Relaxed structures: Fm-3m Pb(100) on I41/a BaAu2O4(112)

10 cells of Pb(100) on 2 of BaAu2O4(112), with [011] along [11-1]; the film is strained by +3.6% and −2.2% in the plane and −1.1% along its normal. The learned potential PET-MAD placed the film on the substrate, for up to three pairs of terminations. DFT then relaxed up to 6 Å on each side of the interface, with the rest of the substrate held and the rest of the film rigid, and the same atoms of each slab alone.

The interface (Au48Ba24O96Pb50), relaxed in r2SCAN+rVV10:
218
Lattice="6.8618 0 0 0 18.1746 0 0 0 46.08" pbc="T T F"
O 0.055 6.757 7.09
O 0.055 15.844 7.09
Au 1.648 5.747 7.667
Au 1.648 14.834 7.667
O 1.965 8.831 7.832
O 1.965 17.919 7.832
O 6.171 2.382 7.888
O 6.171 11.469 7.888
Au 0.179 8.186 8.494
Au 0.179 17.273 8.494
O 5.023 2.078 8.61
Ba 1.943 2.261 8.611
Ba 5.506 4.827 8.644
O 5.023 11.165 8.61
Ba 1.943 11.348 8.611
Ba 5.506 13.914 8.644
Au 3.586 8.091 8.715
Au 3.586 17.178 8.715
O 2.947 4.792 8.882
O 2.947 13.88 8.882
O 5.401 7.433 9.35
O 5.401 16.52 9.35
O 0.325 0.555 9.886
O 0.325 9.643 9.886
Au 5.377 1.225 10.418
O 0.759 3.973 10.386
Au 5.377 10.312 10.418
O 0.759 13.06 10.386
Au 1.961 5.579 10.498
Au 1.961 14.666 10.498
O 3.03 7.257 10.558
O 3.03 16.344 10.558
O 3.497 1.804 10.904
O 3.497 10.891 10.904
O 5.119 4.174 11.386
O 5.119 13.262 11.386
O 0.967 6.395 12.034
O 0.967 15.482 12.034
Ba 1.711 0.013 12.109
Au 3.401 3.416 12.1
Au 6.822 3.396 12.121
Ba 5.158 6.835 12.118
Ba 1.711 9.1 12.109
Au 3.401 12.504 12.1
Au 6.822 12.484 12.121
Ba 5.158 15.922 12.118
O 5.811 0.387 12.217
O 5.811 9.474 12.217
O 1.691 2.657 12.858
O 1.691 11.745 12.858
O 3.298 5.09 13.227
O 3.298 14.177 13.227
Au 4.909 1.136 13.833
Au 1.478 5.68 13.833
O 3.808 8.541 13.804
Au 4.909 10.223 13.833
Au 1.478 14.767 13.833
O 3.808 17.628 13.804
O 6.009 2.818 13.862
O 6.009 11.905 13.862
O 6.519 6.269 14.44
O 6.519 15.357 14.44
O 1.265 8.702 14.809
O 1.265 17.789 14.809
O 3.976 1.886 15.444
O 3.976 10.974 15.444
Ba 1.267 2.272 15.536
Ba 4.697 4.544 15.536
Au 2.982 7.951 15.536
Au 6.413 7.951 15.536
Ba 1.267 11.359 15.536
Ba 4.697 13.631 15.536
Au 2.982 17.039 15.536
Au 6.413 17.039 15.536
O 1.988 4.929 15.627
O 1.988 14.016 15.627
O 4.699 7.201 16.263
O 4.699 16.288 16.263
O 6.306 0.546 16.631
O 6.306 9.634 16.631
Au 4.486 1.136 17.238
O 6.817 3.997 17.209
Au 1.056 5.68 17.238
Au 4.486 10.223 17.238
O 6.817 13.085 17.209
Au 1.056 14.767 17.238
O 2.156 7.362 17.267
O 2.156 16.449 17.267
O 2.666 1.726 17.845
O 2.666 10.813 17.845
O 4.273 4.158 18.213
O 4.273 13.245 18.213
O 0.123 6.43 18.849
O 0.123 15.517 18.849
Ba 0.844 0 18.941
Au 2.56 3.408 18.941
Au 5.991 3.408 18.941
Ba 4.275 6.816 18.941
Ba 0.844 9.087 18.941
Au 2.56 12.495 18.941
Au 5.991 12.495 18.941
Ba 4.275 15.903 18.941
O 4.997 0.386 19.032
O 4.997 9.473 19.032
O 0.846 2.657 19.668
O 0.846 11.745 19.668
O 2.453 5.09 20.036
O 2.453 14.177 20.036
Au 4.064 1.136 20.643
Au 0.633 5.68 20.643
O 2.964 8.541 20.614
Au 4.064 10.223 20.643
Au 0.633 14.767 20.643
O 2.964 17.628 20.614
O 5.165 2.818 20.672
O 5.165 11.905 20.672
O 5.675 6.269 21.25
O 5.675 15.357 21.25
O 0.42 8.702 21.618
O 0.42 17.789 21.618
O 3.146 1.888 22.265
Ba 0.421 2.312 22.324
Au 5.561 7.946 22.326
Au 2.135 7.955 22.339
O 3.126 10.972 22.254
Ba 0.432 11.4 22.309
Ba 3.884 13.596 22.324
Au 2.142 17.047 22.341
Au 5.572 17.029 22.336
Ba 3.87 4.523 22.353
O 1.192 14.066 22.443
O 1.169 4.971 22.451
O 3.849 7.196 23.059
O 3.856 16.273 23.051
O 5.442 0.534 23.425
O 5.415 9.649 23.378
Au 3.615 1.066 24.041
O 6.003 4.032 23.981
Au 0.199 5.695 24.046
Au 3.603 10.172 24.04
O 6.035 13.125 23.96
Au 0.233 14.78 24.042
O 1.311 7.384 24.08
O 1.342 16.472 24.094
O 1.785 1.682 24.632
O 1.778 10.791 24.649
O 3.455 13.124 25.014
O 3.41 4.048 25.083
Ba 6.76 9.12 25.565
Ba 3.402 15.803 25.642
Ba 6.819 18.157 25.638
O 6.087 6.394 25.681
Ba 3.34 6.753 25.705
O 6.142 15.462 25.697
O 4.02 0.173 25.803
Au 1.75 3.27 25.849
Au 5.134 3.313 25.835
O 4.044 9.336 25.82
Au 5.178 12.464 25.836
Au 1.802 12.388 25.851
O 0.013 2.548 26.628
O 0.052 11.772 26.715
O 1.929 13.933 27.148
O 1.789 4.755 27.214
O 1.369 7.763 27.364
Au 3.831 10.807 27.446
Au 3.848 1.56 27.469
Pb 0.019 6.059 27.706
Pb 6.833 14.828 27.697
O 1.128 16.838 27.786
Pb 6.161 2.73 28.848
Pb 1.965 9.304 28.805
Pb 6.31 11.223 28.935
Pb 3.328 13.182 28.87
Pb 2.688 3.547 29.03
Pb 2.843 17.601 29.104
Pb 6.444 17.68 29.453
Pb 3.598 6.712 29.707
Pb 1.37 1.341 31.596
Pb 1.448 12.338 31.608
Pb 1.31 15.785 31.6
Pb 4.725 15.796 31.621
Pb 4.954 4.718 31.663
Pb 1.41 5.099 31.654
Pb 4.949 8.738 31.693
Pb 4.713 1.341 31.754
Pb 1.432 8.493 31.761
Pb 4.887 12.265 31.753
Pb 3.119 3.144 34.033
Pb 6.55 3.144 34.033
Pb 3.119 6.779 34.033
Pb 6.55 6.779 34.033
Pb 3.119 10.414 34.033
Pb 6.55 10.414 34.033
Pb 3.119 14.049 34.033
Pb 6.55 14.049 34.033
Pb 3.119 17.684 34.033
Pb 6.55 17.684 34.033
Pb 1.4 1.323 36.562
Pb 4.831 1.323 36.562
Pb 1.4 4.957 36.562
Pb 4.831 4.957 36.562
Pb 1.4 8.592 36.562
Pb 4.831 8.592 36.562
Pb 1.4 12.227 36.562
Pb 4.831 12.227 36.562
Pb 1.4 15.862 36.562
Pb 4.831 15.862 36.562
Pb 3.119 3.142 38.892
Pb 6.55 3.142 38.892
Pb 3.119 6.777 38.892
Pb 6.55 6.777 38.892
Pb 3.119 10.412 38.892
Pb 6.55 10.412 38.892
Pb 3.119 14.046 38.892
Pb 6.55 14.046 38.892
Pb 3.119 17.681 38.892
Pb 6.55 17.681 38.892

The strained slab of Fm-3m Pb(100) alone (Pb50), relaxed in r2SCAN+rVV10:
50
Lattice="6.8618 0 0 0 18.1746 0 0 0 23.04" pbc="T T F"
Pb 3.147 3.12 6.664
Pb 6.574 3.15 6.664
Pb 3.144 6.759 6.659
Pb 6.569 6.756 6.661
Pb 3.141 10.397 6.662
Pb 6.567 10.39 6.665
Pb 3.136 14.035 6.66
Pb 6.568 14.039 6.658
Pb 6.576 17.635 6.664
Pb 3.139 17.67 6.661
Pb 1.421 1.303 9
Pb 4.86 1.304 9.001
Pb 1.426 4.941 9.006
Pb 4.853 4.944 9.009
Pb 1.418 8.571 9.003
Pb 4.849 8.576 9.006
Pb 1.414 12.208 9.002
Pb 4.846 12.216 9.003
Pb 1.419 15.839 9.01
Pb 4.845 15.845 9.008
Pb 3.145 3.129 11.523
Pb 6.576 3.129 11.523
Pb 3.145 6.764 11.523
Pb 6.576 6.764 11.523
Pb 3.145 10.399 11.523
Pb 6.576 10.399 11.523
Pb 3.145 14.034 11.523
Pb 6.576 14.034 11.523
Pb 3.145 17.669 11.523
Pb 6.576 17.669 11.523
Pb 1.426 1.307 14.052
Pb 4.857 1.307 14.052
Pb 1.426 4.942 14.052
Pb 4.857 4.942 14.052
Pb 1.426 8.577 14.052
Pb 4.857 8.577 14.052
Pb 1.426 12.212 14.052
Pb 4.857 12.212 14.052
Pb 1.426 15.847 14.052
Pb 4.857 15.847 14.052
Pb 3.145 3.126 16.382
Pb 6.576 3.126 16.382
Pb 3.145 6.761 16.382
Pb 6.576 6.761 16.382
Pb 3.145 10.396 16.382
Pb 6.576 10.396 16.382
Pb 3.145 14.031 16.382
Pb 6.576 14.031 16.382
Pb 3.145 17.666 16.382
Pb 6.576 17.666 16.382
